Relaxed surfaces of Zr4BeB7 (Cmm2)

Miller indices refer to the conventional cell with roughly a = 6.5 Å, b = 7.1 Å, c = 5.6 Å. A slab's termination, or an adsorbate's site, needn't be the most stable one. Unless it was free, the lattice is the bulk crystal's, which may come from another functional.

A (221) slab (35 B, 5 Be and 20 Zr atoms), relaxed in r2SCAN with the first 18 atoms held:
60
Lattice="4.7828 0 0 0.4275 12.1428 0 0 0 24.526" pbc="T T F"
B 3.687 3.028 10.437
Be 0 0.004 10.45
B 2.605 6.083 10.453
B 1.523 9.094 10.451
B 4.783 3.363 11.883
B 3.656 6.501 11.882
B 2.605 9.509 11.915
B 1.127 0.398 11.958
Zr 3.474 1.252 12.283
Zr 2.391 4.271 12.27
Zr 1.309 7.327 12.273
Zr 4.996 10.343 12.27
B 1.096 2.088 12.642
Be 4.783 5.141 12.641
B 3.687 8.165 12.628
B 2.605 11.22 12.644
B 4.783 8.5 14.074
B 3.656 11.638 14.073
B 1.421 2.209 7.731
B 0.34 5.146 7.707
B 3.943 8.367 7.69
B 2.933 11.349 7.745
Zr 0.217 0.089 7.878
Zr 3.911 3.084 7.917
Zr 2.839 6.131 7.88
Zr 1.721 9.227 7.9
Be 0.39 6.997 8.164
B 4.041 10.036 8.249
B 2.531 0.916 8.262
B 1.469 3.908 8.254
B 3.651 1.362 9.681
B 2.61 4.362 9.714
B 1.56 7.406 9.734
B 0.43 10.378 9.687
Zr 1.303 2.184 10.148
Zr 0.223 5.214 10.116
Zr 3.912 8.258 10.129
Zr 2.814 11.276 10.14
B 2.167 2.502 14.133
B 1.109 5.531 14.184
Zr 0.875 0.324 14.399
Zr 3.466 6.39 14.414
Zr 2.393 9.402 14.387
Zr 4.562 3.34 14.471
B 3.252 1.159 14.827
B 1.084 7.225 14.836
B 2.171 4.216 14.865
Be 4.774 10.27 14.865
B 4.408 1.483 16.269
B 3.266 4.684 16.288
B 2.227 7.669 16.302
B 1.176 10.67 16.426
Zr 1.96 2.361 16.62
Zr 0.881 5.506 16.652
Zr 4.56 8.464 16.651
Zr 3.458 11.52 16.667
B 0.745 0.229 16.815
B 3.334 6.362 16.81
B 2.276 9.373 16.811
Be 4.398 3.289 17.015

A (110) slab (21 B, 3 Be and 12 Zr atoms), relaxed in r2SCAN with the first 12 atoms held:
36
Lattice="4.7828 0 0 0 5.5847 0 0 0 28.1412" pbc="T T F"
B 2.178 0.012 12.264
B 2.178 3.737 12.264
Zr 4.569 4.644 12.264
B 3.229 0.958 13.413
Zr 0.881 1.871 13.449
B 3.26 2.781 13.447
Be 4.355 0.005 14.645
B 4.355 3.656 14.645
Zr 1.964 4.644 14.645
Zr 3.047 1.871 15.842
B 0.668 2.781 15.844
B 0.699 0.958 15.878
Zr 0.154 4.623 7.537
B 2.548 3.815 7.702
B 2.552 5.483 7.705
B 3.663 0.956 8.531
Zr 1.317 1.864 8.629
B 3.684 2.787 8.623
Be 4.775 0.001 9.859
B 4.777 3.653 9.865
Zr 2.383 4.632 9.969
B 1.132 0.964 11.085
Zr 3.479 1.871 11.067
B 1.098 2.771 11.053
B 1.745 0.004 17.053
B 1.741 3.744 17.05
Zr 4.134 4.65 17.054
Zr 0.454 1.865 18.134
B 2.803 0.962 18.214
B 2.829 2.776 18.206
B 3.942 3.635 19.388
Zr 1.511 4.66 19.448
Be 3.928 5.577 19.54
B 0.295 2.708 20.374
B 0.387 1.072 20.487
Zr 2.663 1.939 20.552

A (011) slab (35 B, 5 Be and 20 Zr atoms), relaxed in r2SCAN with the first 19 atoms held:
60
Lattice="6.4545 0 0 0 9.0015 0 0 0 24.5198" pbc="T T F"
B 1.669 0.594 10.45
B 4.785 0.594 10.45
B 0 5.087 10.44
B 1.624 1.726 11.88
B 4.831 1.726 11.88
B 0 6.241 11.898
Be 3.227 6.236 11.892
Zr 1.614 4.265 12.246
Zr 4.841 4.265 12.246
Zr 0 8.772 12.266
Zr 3.227 8.785 12.256
B 0 2.268 12.566
B 3.227 2.319 12.63
B 1.558 6.827 12.64
B 4.897 6.827 12.64
Be 0 3.468 14.082
B 3.227 3.473 14.088
B 1.603 7.959 14.07
B 4.851 7.959 14.07
Be 3.227 2.727 7.52
B 0 2.654 7.722
B 1.613 7.178 7.714
B 4.842 7.178 7.714
Zr 1.582 0.79 7.877
Zr 4.872 0.79 7.877
Zr 0 5.316 7.881
Zr 3.227 5.362 7.887
B 0 7.757 8.124
B 3.227 7.799 8.246
B 1.54 3.308 8.253
B 4.914 3.308 8.253
Be 0 0.015 9.686
B 3.227 0.017 9.695
B 1.606 4.496 9.674
B 4.849 4.496 9.674
Zr 3.227 2.546 10.069
Zr 0 2.557 10.123
Zr 1.616 7.035 10.124
Zr 4.839 7.035 10.124
B 3.227 5.056 10.339
Zr 1.62 1.492 14.395
Zr 4.834 1.492 14.395
Zr 0 6.019 14.394
Zr 3.227 6.002 14.398
B 1.665 4.059 14.848
B 4.789 4.059 14.848
B 3.227 8.499 14.779
B 0 8.55 14.825
B 0 0.796 16.264
B 1.626 5.26 16.267
B 4.828 5.26 16.267
Be 3.227 0.741 16.361
Zr 1.599 7.715 16.617
Zr 4.856 7.715 16.617
Zr 3.227 3.244 16.65
Zr 0 3.267 16.653
B 1.532 1.431 16.821
B 4.922 1.431 16.821
B 0 5.875 16.788
B 3.227 5.886 16.801

A (111) slab (21 B, 3 Be and 12 Zr atoms), relaxed in r2SCAN with the first 14 atoms held:
36
Lattice="4.7828 0 0 0.4275 7.3404 0 0 0 25.578" pbc="T T F"
Zr 2.819 6.624 10.829
B 3.656 1.528 11.124
Be 0 0.004 11.443
Zr 1.309 2.2 11.744
B 2.605 4.389 12.053
B 3.687 2.894 12.333
Zr 4.996 5.079 12.642
B 1.554 7.27 12.999
B 2.605 5.804 13.26
Zr 3.474 0.647 13.565
B 4.783 2.782 13.813
B 1.096 1.338 14.157
Zr 2.391 3.533 14.454
B 3.656 5.777 14.749
B 4.313 4.763 7.714
Be 0.431 3.259 7.76
Zr 1.818 5.37 8.127
B 2.57 0.126 8.599
B 4.123 6.109 8.679
Zr 0.236 0.839 9.035
B 1.505 2.991 9.347
B 2.577 1.529 9.642
Zr 3.876 3.731 9.903
B 0.463 5.892 10.176
B 1.519 4.438 10.491
Be 4.781 4.246 15.108
Zr 1.321 6.477 15.305
B 2.174 1.31 15.67
B 3.689 7.156 15.949
Zr 4.577 1.979 16.286
B 1.161 4.168 16.736
B 2.195 2.699 16.824
Zr 3.478 4.944 17.187
B 4.835 7.053 17.4
B 1.136 5.698 17.6
Zr 1.997 0.455 17.946
